Relaxed surfaces of C9Ta6Mo6InMg4Ge (P1)

Miller indices refer to the conventional cell with roughly a = 5.4 Å, b = 5.4 Å, c = 15.0 Å, alpha = 96.9°, beta = 86.6°, gamma = 120.0°. A slab's termination, or an adsorbate's site, needn't be the most stable one. Unless it was free, the lattice is the bulk crystal's, which may come from another functional.

A (001) slab (9 C, 1 Ge, 1 In, 4 Mg, 6 Mo and 6 Ta atoms), relaxed in r2SCAN with the first 15 atoms held:
27
Lattice="5.3994 0 0 2.6869 4.6851 0 0 0 27.052" pbc="T T F"
C 1.474 0.483 10.872
C 4.219 2.073 10.872
C 6.911 3.583 10.869
Ta 6.002 2.045 12.14
Ta 3.298 3.607 12.14
Ta 3.307 0.484 12.155
C 5.105 0.484 13.491
C 2.405 2.041 13.492
C 5.099 3.607 13.491
Ta 1.509 0.483 14.841
Ta 4.204 2.043 14.836
Ta 6.898 3.604 14.841
C 3.303 0.473 16.116
C 6.013 2.043 16.117
C 3.296 3.611 16.117
Mg 6 2.043 7.533
Mg 3.299 3.608 7.533
Ge 3.304 0.488 7.578
Mo 5.017 0.486 9.807
Mo 2.447 1.97 9.808
Mo 5.14 3.684 9.807
Mo 5.098 0.496 17.174
Mo 2.424 2.041 17.175
Mo 5.091 3.588 17.174
Mg 1.511 0.479 19.552
In 4.207 2.04 19.618
Mg 6.9 3.601 19.552

A (001) slab with C added as an adsorbate (10 C, 1 Ge, 1 In, 4 Mg, 6 Mo and 6 Ta atoms), relaxed in r2SCAN with the first 21 atoms held:
28
Lattice="5.3994 0 0 2.6869 4.6851 0 0 0 27.052" pbc="T T F"
In 4.207 2.04 6.184
Mg 1.511 0.479 6.25
Mg 6.9 3.601 6.25
Mo 5.098 0.496 8.628
Mo 2.424 2.041 8.627
Mo 5.091 3.588 8.628
C 3.303 0.473 9.686
C 6.013 2.043 9.685
C 3.296 3.611 9.685
Ta 1.509 0.483 10.961
Ta 4.204 2.043 10.966
Ta 6.898 3.604 10.961
C 5.105 0.484 12.311
C 2.405 2.041 12.31
C 5.099 3.607 12.311
Ta 3.307 0.484 13.647
Ta 6.002 2.045 13.662
Ta 3.298 3.607 13.662
C 1.474 0.483 14.93
C 4.219 2.073 14.93
C 6.911 3.583 14.933
Mo 5.123 3.66 15.949
Mo 5.049 0.487 15.951
Mo 2.435 1.992 16.142
Ge 3.416 0.294 18.201
C 2.456 1.957 18.235
Mg 5.775 2.231 18.352
Mg 3.254 3.897 18.354

A (001) slab with C added as an adsorbate (10 C, 1 Ge, 1 In, 4 Mg, 6 Mo and 6 Ta atoms), relaxed in r2SCAN with the first 21 atoms held:
28
Lattice="5.3994 0 0 2.6869 4.6851 0 0 0 27.052" pbc="T T F"
In 4.207 2.04 6.184
Mg 1.511 0.479 6.25
Mg 6.9 3.601 6.25
Mo 5.098 0.496 8.628
Mo 2.424 2.041 8.627
Mo 5.091 3.588 8.628
C 3.303 0.473 9.686
C 6.013 2.043 9.685
C 3.296 3.611 9.685
Ta 1.509 0.483 10.961
Ta 4.204 2.043 10.966
Ta 6.898 3.604 10.961
C 5.105 0.484 12.311
C 2.405 2.041 12.31
C 5.099 3.607 12.311
Ta 3.307 0.484 13.647
Ta 6.002 2.045 13.662
Ta 3.298 3.607 13.662
C 1.474 0.483 14.93
C 4.219 2.073 14.93
C 6.911 3.583 14.933
Mo 5.032 0.538 16.012
Mo 2.484 2.01 16.01
Mo 5.094 3.604 16.083
C 4.22 2.078 17.384
Ge 3.355 0.559 18.4
Mg 6.065 1.902 18.484
Mg 3.147 3.591 18.483

A (001) slab with O added as an adsorbate (9 C, 1 Ge, 1 In, 4 Mg, 6 Mo, 1 O and 6 Ta atoms), relaxed in r2SCAN with the first 21 atoms held:
28
Lattice="5.3994 0 0 2.6869 4.6851 0 0 0 27.052" pbc="T T F"
In 4.207 2.04 6.184
Mg 1.511 0.479 6.25
Mg 6.9 3.601 6.25
Mo 5.098 0.496 8.628
Mo 2.424 2.041 8.627
Mo 5.091 3.588 8.628
C 3.303 0.473 9.686
C 6.013 2.043 9.685
C 3.296 3.611 9.685
Ta 1.509 0.483 10.961
Ta 4.204 2.043 10.966
Ta 6.898 3.604 10.961
C 5.105 0.484 12.311
C 2.405 2.041 12.31
C 5.099 3.607 12.311
Ta 3.307 0.484 13.647
Ta 6.002 2.045 13.662
Ta 3.298 3.607 13.662
C 1.474 0.483 14.93
C 4.219 2.073 14.93
C 6.911 3.583 14.933
Mo 5.027 0.479 15.986
Mo 2.435 1.991 16.013
Mo 5.141 3.673 15.985
Ge 3.467 0.205 18.251
O 2.476 1.919 18.33
Mg 5.935 2.037 18.298
Mg 3.338 3.661 18.298

A (001) slab with O added as an adsorbate (9 C, 1 Ge, 1 In, 4 Mg, 6 Mo, 1 O and 6 Ta atoms), relaxed in r2SCAN with the first 21 atoms held:
28
Lattice="5.3994 0 0 2.6869 4.6851 0 0 0 27.052" pbc="T T F"
Ge 3.304 0.488 6.328
Mg 6 2.043 6.283
Mg 3.299 3.608 6.283
Mo 5.017 0.486 8.557
Mo 2.447 1.97 8.558
Mo 5.14 3.684 8.557
C 1.474 0.483 9.622
C 4.219 2.073 9.622
C 6.911 3.583 9.619
Ta 3.307 0.484 10.905
Ta 6.002 2.045 10.89
Ta 3.298 3.607 10.89
C 5.105 0.484 12.241
C 2.405 2.041 12.242
C 5.099 3.607 12.241
Ta 1.509 0.483 13.591
Ta 4.204 2.043 13.586
Ta 6.898 3.604 13.591
C 3.303 0.473 14.866
C 6.013 2.043 14.867
C 3.296 3.611 14.867
Mo 5.1 0.493 15.903
Mo 5.094 3.591 15.903
Mo 2.414 2.041 15.983
O 2.375 2.042 18.194
Mg 1.494 0.349 18.285
Mg 6.882 3.729 18.287
In 4.525 2.036 18.44

A (001) slab (9 C, 1 Ge, 1 In, 4 Mg, 6 Mo and 6 Ta atoms), relaxed in HSE06+D4 with the first 21 atoms held:
27
Lattice="5.3994 0 0 2.6869 4.6851 0 0 0 27.052" pbc="T T F"
In 4.207 2.04 6.184
Mg 1.511 0.479 6.25
Mg 6.9 3.601 6.25
Mo 5.098 0.496 8.628
Mo 2.424 2.041 8.627
Mo 5.091 3.588 8.628
C 3.303 0.473 9.686
C 6.013 2.043 9.685
C 3.296 3.611 9.685
Ta 1.509 0.483 10.961
Ta 4.204 2.043 10.966
Ta 6.898 3.604 10.961
C 5.105 0.484 12.311
C 2.405 2.041 12.31
C 5.099 3.607 12.311
Ta 3.307 0.484 13.647
Ta 6.002 2.045 13.662
Ta 3.298 3.607 13.662
C 1.474 0.483 14.93
C 4.219 2.073 14.93
C 6.911 3.583 14.933
Mo 5.016 0.486 15.962
Mo 2.448 1.968 15.962
Mo 5.141 3.686 15.962
Ge 3.305 0.487 18.163
Mg 5.997 2.048 18.187
Mg 3.297 3.612 18.187

A (001) slab with C added as an adsorbate (10 C, 1 Ge, 1 In, 4 Mg, 6 Mo and 6 Ta atoms), relaxed in HSE06+D4 with the first 21 atoms held:
28
Lattice="5.3994 0 0 2.6869 4.6851 0 0 0 27.052" pbc="T T F"
In 4.207 2.04 6.184
Mg 1.511 0.479 6.25
Mg 6.9 3.601 6.25
Mo 5.098 0.496 8.628
Mo 2.424 2.041 8.627
Mo 5.091 3.588 8.628
C 3.303 0.473 9.686
C 6.013 2.043 9.685
C 3.296 3.611 9.685
Ta 1.509 0.483 10.961
Ta 4.204 2.043 10.966
Ta 6.898 3.604 10.961
C 5.105 0.484 12.311
C 2.405 2.041 12.31
C 5.099 3.607 12.311
Ta 3.307 0.484 13.647
Ta 6.002 2.045 13.662
Ta 3.298 3.607 13.662
C 1.474 0.483 14.93
C 4.219 2.073 14.93
C 6.911 3.583 14.933
Mo 5.043 0.487 15.921
Mo 5.127 3.663 15.922
Mo 2.432 1.995 16.095
Ge 3.408 0.31 18.124
C 2.445 1.97 18.158
Mg 5.775 2.23 18.29
Mg 3.249 3.896 18.289
